Relaxed structures: R3m InGaZnO4(11-20) on P42/mnm TiO2(101)

2 cells of InGaZnO4(11-20) on 4 of TiO2(101), with [2-201] along [010]; the film is strained by +4.2% and −2.3% in the plane and −1.1% along its normal. The learned potential PET-MAD placed the film on the substrate, for up to three pairs of terminations. DFT then relaxed up to 6 Å on each side of the interface, with the rest of the substrate held and the rest of the film rigid, and the same atoms of each slab alone.

The interface (22 Ga, 22 In, 216 O, 64 Ti and 22 Zn atoms), relaxed in r2SCAN+rVV10:
346
Lattice="-9.175 0 0 -4.5875 -10.9163 0 0 0 50.4" pbc="T T F"
O -12.801 -9.121 6.665
O -8.214 -9.121 6.665
O -7.845 -6.393 6.666
O -3.257 -6.393 6.666
O -8.214 -3.663 6.665
O -3.626 -3.663 6.665
O -7.845 -0.935 6.666
O -3.257 -0.935 6.666
Ti -13.534 -10.574 7.47
Ti -8.947 -10.574 7.47
Ti -11.697 -7.846 7.47
Ti -7.109 -7.846 7.47
Ti -8.947 -5.116 7.47
Ti -4.359 -5.116 7.47
Ti -7.109 -2.388 7.47
Ti -2.522 -2.388 7.47
O -10.566 -9.481 8.11
O -5.978 -9.481 8.11
O -10.079 -6.752 8.111
O -5.492 -6.752 8.111
O -10.565 -4.023 8.11
O -5.978 -4.023 8.11
O -5.492 -1.294 8.111
O -0.904 -1.294 8.111
O -12.839 -10.703 9.143
O -8.252 -10.703 9.143
O -12.393 -7.973 9.143
O -7.805 -7.973 9.143
O -8.252 -5.245 9.143
O -3.664 -5.245 9.143
O -7.805 -2.515 9.143
O -3.218 -2.515 9.143
Ti -11.362 -9.556 9.823
Ti -6.774 -9.556 9.823
Ti -9.282 -6.827 9.821
Ti -4.694 -6.827 9.821
Ti -6.774 -4.098 9.823
Ti -2.187 -4.098 9.823
Ti -9.282 -1.369 9.821
Ti -4.695 -1.369 9.821
O -10.088 -8.348 10.612
O -5.501 -8.348 10.612
O -10.556 -5.618 10.612
O -5.969 -5.618 10.612
O -10.088 -2.889 10.612
O -5.501 -2.889 10.612
O -5.969 -0.16 10.612
O -1.381 -0.16 10.612
O -12.358 -9.569 11.58
O -7.771 -9.569 11.58
O -8.284 -6.84 11.582
O -3.697 -6.84 11.582
O -7.771 -4.111 11.58
O -3.183 -4.111 11.58
O -8.284 -1.382 11.582
O -3.697 -1.382 11.582
Ti -9.175 -8.362 12.348
Ti -4.588 -8.362 12.348
Ti -11.469 -5.633 12.348
Ti -6.881 -5.633 12.348
Ti -9.175 -2.904 12.348
Ti -4.588 -2.904 12.348
Ti -6.881 -0.175 12.348
Ti -2.294 -0.175 12.348
O -10.073 -9.918 13.105
O -5.485 -9.918 13.105
O -10.571 -7.189 13.105
O -5.983 -7.189 13.105
O -10.073 -4.46 13.105
O -5.485 -4.46 13.105
O -5.983 -1.731 13.105
O -1.396 -1.731 13.105
O -8.277 -8.409 14.078
O -3.689 -8.409 14.078
O -7.779 -5.68 14.078
O -3.192 -5.68 14.078
O -8.277 -2.951 14.078
O -3.689 -2.951 14.078
O -7.779 -0.222 14.078
O -3.192 -0.222 14.078
Ti -9.175 -9.965 14.834
Ti -4.588 -9.965 14.834
Ti -11.469 -7.236 14.834
Ti -6.881 -7.236 14.834
Ti -9.175 -4.507 14.834
Ti -4.588 -4.507 14.834
Ti -6.881 -1.778 14.834
Ti -2.294 -1.778 14.834
O -10.571 -8.792 15.59
O -5.983 -8.792 15.59
O -10.073 -6.062 15.59
O -5.485 -6.062 15.59
O -10.571 -3.333 15.59
O -5.983 -3.333 15.59
O -5.485 -0.604 15.59
O -0.898 -0.604 15.59
O -12.865 -10.011 16.563
O -8.277 -10.011 16.563
O -7.779 -7.282 16.563
O -3.192 -7.282 16.563
O -8.277 -4.553 16.563
O -3.689 -4.553 16.563
O -7.779 -1.824 16.563
O -3.192 -1.824 16.563
Ti -11.469 -8.838 17.32
Ti -6.881 -8.838 17.32
Ti -9.175 -6.109 17.32
Ti -4.588 -6.109 17.32
Ti -6.881 -3.38 17.32
Ti -2.294 -3.38 17.32
Ti -9.175 -0.651 17.32
Ti -4.588 -0.651 17.32
O -10.571 -10.394 18.076
O -5.983 -10.394 18.076
O -10.073 -7.665 18.076
O -5.485 -7.665 18.076
O -10.571 -4.936 18.076
O -5.983 -4.936 18.076
O -10.073 -2.207 18.076
O -5.485 -2.207 18.076
O -12.367 -8.885 19.049
O -7.779 -8.885 19.049
O -8.277 -6.155 19.049
O -3.689 -6.155 19.049
O -7.779 -3.426 19.049
O -3.192 -3.426 19.049
O -8.277 -0.697 19.049
O -3.689 -0.697 19.049
Ti -11.469 -10.441 19.805
Ti -6.881 -10.441 19.805
Ti -9.175 -7.711 19.805
Ti -4.588 -7.711 19.805
Ti -6.881 -4.982 19.805
Ti -2.294 -4.982 19.805
Ti -9.175 -2.253 19.805
Ti -4.588 -2.253 19.805
O -6.018 -1.084 20.547
O -10.079 -9.252 20.567
O -5.465 -9.247 20.553
O -10.58 -6.528 20.561
O -6.012 -6.527 20.582
O -10.071 -3.805 20.57
O -5.477 -3.804 20.587
O -1.388 -1.065 20.57
O -7.77 -10.449 21.518
O -8.294 -7.724 21.534
O -7.785 -5.009 21.518
O -8.274 -2.307 21.52
O -3.691 -2.27 21.533
O -12.365 -10.465 21.553
O -3.671 -7.734 21.555
O -3.189 -5 21.571
Ti -4.469 -3.788 22.244
Ti -9.193 -9.213 22.296
Ti -6.982 -6.532 22.267
Ti -7.045 -1.152 22.262
Ti -2.241 -0.956 22.314
Ti -4.452 -9.276 22.381
Ti -11.476 -6.557 22.422
Ti -9.199 -3.969 22.36
O -10.058 -10.885 22.911
O -5.971 -8.115 22.946
O -10.039 -5.446 23.005
O -5.547 -5.387 22.977
O -1.361 -2.672 22.993
O -5.977 -2.64 23.045
O -5.486 -10.827 23.062
O -10.571 -8.135 23.112
O -8.25 -9.354 23.953
O -8.208 -3.902 24.036
O -7.854 -1.222 24.022
O -3.132 -1.157 24.01
O -12.921 -9.223 24.11
O -7.785 -6.683 24.071
O -3.216 -6.515 24.087
O -3.757 -3.874 24.08
Ti -4.651 -0.06 24.493
Ti -6.655 -8.263 24.6
Ti -4.815 -5.562 24.605
Ti -2.201 -2.901 24.581
Ti -6.805 -2.721 24.641
Ti -11.368 -8.378 24.906
Ti -0.303 -0.22 25.014
Ti -9.008 -5.543 25.108
O -10.422 -9.762 25.302
O -10.387 -4.22 25.316
O -5.553 -6.994 25.459
O -6.032 -4.295 25.469
O -5.436 -1.471 25.465
O -6.173 -9.765 25.575
O -10.219 -6.888 25.62
O -1.21 -1.676 25.743
O -8.361 -0.008 26.358
O -8.255 -5.345 26.786
O -11.789 -8.413 27.047
Zn -9.718 -3.147 27.128
Ga -6.613 -4.201 27.275
O -7.723 -2.681 27.268
In -11.365 -6.329 27.361
In -4.801 -1.23 27.431
O -8.766 -10.076 27.48
Ga -4.011 -9.533 27.47
Zn -7.164 -9.151 27.586
O -4.996 -3.295 27.616
O -1.966 -4.341 27.743
O -5.404 -8.472 27.821
In -10.284 -9.227 28.789
Zn -8.511 -6.07 28.836
O -3.858 -6.141 28.811
Ga -7.899 -1.501 28.802
O -6.209 -0.552 28.836
Ga -5.597 -6.992 28.943
O -6.464 -5.224 28.893
O -13.327 -10.648 28.992
O -7.456 -7.706 28.987
O -10.223 -7.064 28.975
In -3.573 -3.858 28.972
O -9.684 -2.231 28.958
O -3.411 -1.587 29.032
Zn -1.693 -0.793 29.269
O -11.834 -8.816 30.428
In -11.721 -6.595 30.544
O -8.533 -4.953 30.52
Ga -6.753 -4.17 30.535
Zn -9.777 -3.43 30.549
O -7.486 -2.363 30.525
O -6.259 -10.349 30.604
O -9.223 -9.812 30.571
Ga -4.423 -9.61 30.56
Zn -7.531 -8.83 30.604
O -5.179 -7.837 30.613
O -2.322 -4.375 30.644
O -5.017 -3.356 30.566
In -4.885 -1.116 30.565
O -13.277 -10.578 32.185
In -10.565 -9.258 32.185
O -7.41 -7.69 32.186
O -10.378 -7.025 32.185
Ga -5.619 -6.905 32.185
Zn -8.627 -6.117 32.185
O -3.88 -6.062 32.185
O -6.396 -5.12 32.185
In -3.684 -3.8 32.185
O -9.704 -2.232 32.186
O -3.497 -1.567 32.185
Ga -7.913 -1.447 32.185
Zn -1.745 -0.658 32.185
O -6.174 -0.603 32.185
O -6.263 -10.419 33.823
O -9.231 -9.754 33.822
Ga -4.472 -9.634 33.822
O -11.908 -8.791 33.823
Zn -7.48 -8.845 33.823
O -5.249 -7.849 33.822
In -11.712 -6.529 33.823
O -8.557 -4.961 33.823
O -2.35 -4.296 33.822
Ga -6.766 -4.176 33.822
Zn -9.774 -3.387 33.823
O -5.027 -3.333 33.823
O -7.543 -2.391 33.822
In -4.831 -1.07 33.823
O -13.277 -10.578 35.46
In -10.565 -9.258 35.46
O -7.41 -7.69 35.461
O -10.378 -7.025 35.46
Ga -5.619 -6.905 35.46
Zn -8.627 -6.117 35.461
O -3.88 -6.062 35.461
O -6.396 -5.12 35.46
In -3.684 -3.8 35.46
O -9.704 -2.232 35.461
O -3.497 -1.567 35.46
Ga -7.913 -1.447 35.46
Zn -1.745 -0.658 35.461
O -6.174 -0.603 35.461
O -6.263 -10.419 37.098
O -9.231 -9.754 37.097
Ga -4.472 -9.634 37.098
O -11.908 -8.791 37.098
Zn -7.48 -8.845 37.098
O -5.249 -7.849 37.098
In -11.712 -6.529 37.098
O -8.557 -4.961 37.098
O -2.35 -4.296 37.097
Ga -6.766 -4.176 37.098
Zn -9.774 -3.387 37.098
O -5.027 -3.333 37.098
O -7.543 -2.391 37.098
In -4.831 -1.07 37.098
O -13.277 -10.578 38.735
In -10.565 -9.258 38.735
O -7.41 -7.69 38.736
O -10.378 -7.025 38.735
Ga -5.619 -6.905 38.735
Zn -8.627 -6.117 38.736
O -3.88 -6.062 38.736
O -6.396 -5.12 38.735
In -3.684 -3.8 38.735
O -9.704 -2.232 38.736
O -3.497 -1.567 38.735
Ga -7.913 -1.447 38.735
Zn -1.745 -0.658 38.736
O -6.174 -0.603 38.736
Ga -4.481 -9.63 40.344
In -11.64 -6.511 40.345
Ga -6.775 -4.172 40.344
In -4.759 -1.053 40.345
O -6.288 -10.477 40.413
O -9.21 -9.724 40.37
O -11.92 -8.758 40.38
Zn -7.46 -8.842 40.353
O -5.356 -7.897 40.367
O -8.581 -5.019 40.413
O -2.329 -4.266 40.37
Zn -9.754 -3.384 40.353
O -5.039 -3.3 40.38
O -7.649 -2.439 40.367
O -3.948 -6.006 41.757
O -6.242 -0.547 41.757
O -13.296 -10.564 41.953
Ga -5.672 -6.871 41.996
O -6.414 -5.106 41.953
Ga -7.966 -1.413 41.996
In -10.574 -9.319 42.079
O -7.427 -7.76 42.133
O -10.373 -7.094 42.071
Zn -8.615 -6.128 42.13
In -3.693 -3.861 42.079
O -9.721 -2.302 42.133
O -3.492 -1.636 42.071
Zn -1.734 -0.67 42.13
Zn -7.604 -9.27 43.352
Zn -9.898 -3.811 43.352
Ga -4.499 -9.391 43.457
In -2.868 -6.737 43.46
Ga -6.793 -3.933 43.457
In -5.162 -1.279 43.46
O -9.247 -10.154 43.596
O -4.978 -7.569 43.576
O -2.366 -4.696 43.596
O -7.272 -2.111 43.576
O -6.067 -10.312 43.713
O -11.909 -8.858 43.737
O -8.361 -4.854 43.713
O -5.028 -3.4 43.737

The strained slab of R3m InGaZnO4(11-20) alone (22 Ga, 22 In, 88 O and 22 Zn atoms), relaxed in r2SCAN+rVV10:
154
Lattice="-9.175 0 0 -4.5875 -10.9163 0 0 0 30.24" pbc="T T F"
O -6.077 -10.305 6.875
O -11.92 -8.854 6.851
O -8.37 -4.847 6.875
O -5.039 -3.396 6.851
O -9.254 -10.149 6.982
O -4.992 -7.575 7.013
O -2.373 -4.691 6.982
O -7.286 -2.116 7.014
Ga -4.507 -9.387 7.127
In -2.874 -6.73 7.122
Ga -6.801 -3.929 7.127
In -5.167 -1.272 7.122
Zn -7.615 -9.26 7.235
Zn -9.909 -3.802 7.234
In -10.582 -9.313 8.506
O -7.439 -7.75 8.455
O -10.384 -7.09 8.503
Zn -8.633 -6.126 8.452
In -3.7 -3.854 8.506
O -9.733 -2.291 8.455
O -3.503 -1.632 8.503
Zn -1.752 -0.668 8.452
O -13.301 -10.557 8.629
Ga -5.681 -6.866 8.587
O -6.418 -5.099 8.629
Ga -7.974 -1.407 8.587
O -3.953 -6.003 8.818
O -6.247 -0.546 8.818
O -6.293 -10.469 10.169
O -9.221 -9.723 10.208
Ga -4.489 -9.624 10.238
O -11.929 -8.75 10.201
Zn -7.475 -8.839 10.228
O -5.359 -7.889 10.213
In -11.645 -6.505 10.236
O -8.587 -5.011 10.169
O -2.34 -4.264 10.209
Ga -6.783 -4.166 10.238
Zn -9.768 -3.381 10.228
O -5.048 -3.292 10.201
O -7.652 -2.431 10.213
In -4.763 -1.047 10.236
O -13.284 -10.574 11.845
In -10.572 -9.253 11.845
O -7.417 -7.686 11.846
O -10.385 -7.021 11.845
Ga -5.626 -6.901 11.845
Zn -8.633 -6.112 11.845
O -3.887 -6.057 11.846
O -6.403 -5.116 11.845
In -3.691 -3.795 11.845
O -9.711 -2.228 11.846
O -3.504 -1.562 11.845
Ga -7.92 -1.442 11.845
Zn -1.752 -0.654 11.845
O -6.181 -0.599 11.846
O -6.27 -10.415 13.483
O -9.238 -9.75 13.482
Ga -4.479 -9.63 13.483
O -11.915 -8.786 13.483
Zn -7.487 -8.841 13.483
O -5.256 -7.845 13.483
In -11.719 -6.524 13.483
O -8.564 -4.957 13.483
O -2.357 -4.292 13.482
Ga -6.773 -4.172 13.483
Zn -9.78 -3.383 13.483
O -5.034 -3.328 13.483
O -7.55 -2.387 13.483
In -4.838 -1.066 13.483
O -13.284 -10.574 15.12
In -10.572 -9.253 15.12
O -7.417 -7.686 15.121
O -10.385 -7.021 15.12
Ga -5.626 -6.901 15.12
Zn -8.633 -6.112 15.121
O -3.887 -6.057 15.121
O -6.403 -5.116 15.12
In -3.691 -3.795 15.12
O -9.711 -2.228 15.121
O -3.504 -1.562 15.12
Ga -7.92 -1.442 15.12
Zn -1.752 -0.654 15.121
O -6.181 -0.599 15.121
O -6.27 -10.415 16.758
O -9.238 -9.75 16.758
Ga -4.479 -9.63 16.758
O -11.915 -8.786 16.758
Zn -7.487 -8.841 16.758
O -5.256 -7.845 16.758
In -11.719 -6.524 16.758
O -8.564 -4.957 16.758
O -2.357 -4.292 16.758
Ga -6.773 -4.172 16.758
Zn -9.78 -3.383 16.758
O -5.034 -3.328 16.758
O -7.55 -2.387 16.758
In -4.838 -1.066 16.758
O -13.284 -10.574 18.395
In -10.572 -9.253 18.395
O -7.417 -7.686 18.396
O -10.385 -7.021 18.395
Ga -5.626 -6.901 18.395
Zn -8.633 -6.112 18.396
O -3.887 -6.057 18.396
O -6.403 -5.116 18.395
In -3.691 -3.795 18.395
O -9.711 -2.228 18.396
O -3.504 -1.562 18.395
Ga -7.92 -1.442 18.395
Zn -1.752 -0.654 18.396
O -6.181 -0.599 18.396
O -9.217 -9.72 20.03
Ga -4.488 -9.626 20.004
O -11.927 -8.754 20.04
Zn -7.467 -8.838 20.013
O -5.363 -7.893 20.027
In -11.647 -6.507 20.005
O -2.336 -4.261 20.03
Ga -6.782 -4.167 20.004
Zn -9.761 -3.38 20.013
O -5.046 -3.296 20.04
O -7.656 -2.435 20.027
In -4.766 -1.049 20.005
O -6.295 -10.473 20.073
O -8.588 -5.014 20.073
O -3.955 -6.002 21.416
O -6.248 -0.543 21.416
O -13.303 -10.56 21.613
O -6.421 -5.102 21.613
In -10.581 -9.315 21.739
O -10.38 -7.09 21.731
Ga -5.679 -6.867 21.657
In -3.7 -3.857 21.739
O -3.498 -1.632 21.731
Ga -7.973 -1.409 21.657
O -7.434 -7.756 21.793
Zn -8.622 -6.124 21.79
O -9.728 -2.297 21.793
Zn -1.741 -0.666 21.79
Zn -7.611 -9.265 23.012
Zn -9.905 -3.807 23.012
Ga -4.506 -9.387 23.117
In -2.875 -6.733 23.12
Ga -6.8 -3.929 23.117
In -5.169 -1.275 23.12
O -4.985 -7.565 23.236
O -7.279 -2.107 23.236
O -9.254 -10.15 23.256
O -2.373 -4.692 23.256
O -6.074 -10.307 23.373
O -11.916 -8.853 23.397
O -8.368 -4.849 23.373
O -5.035 -3.395 23.397
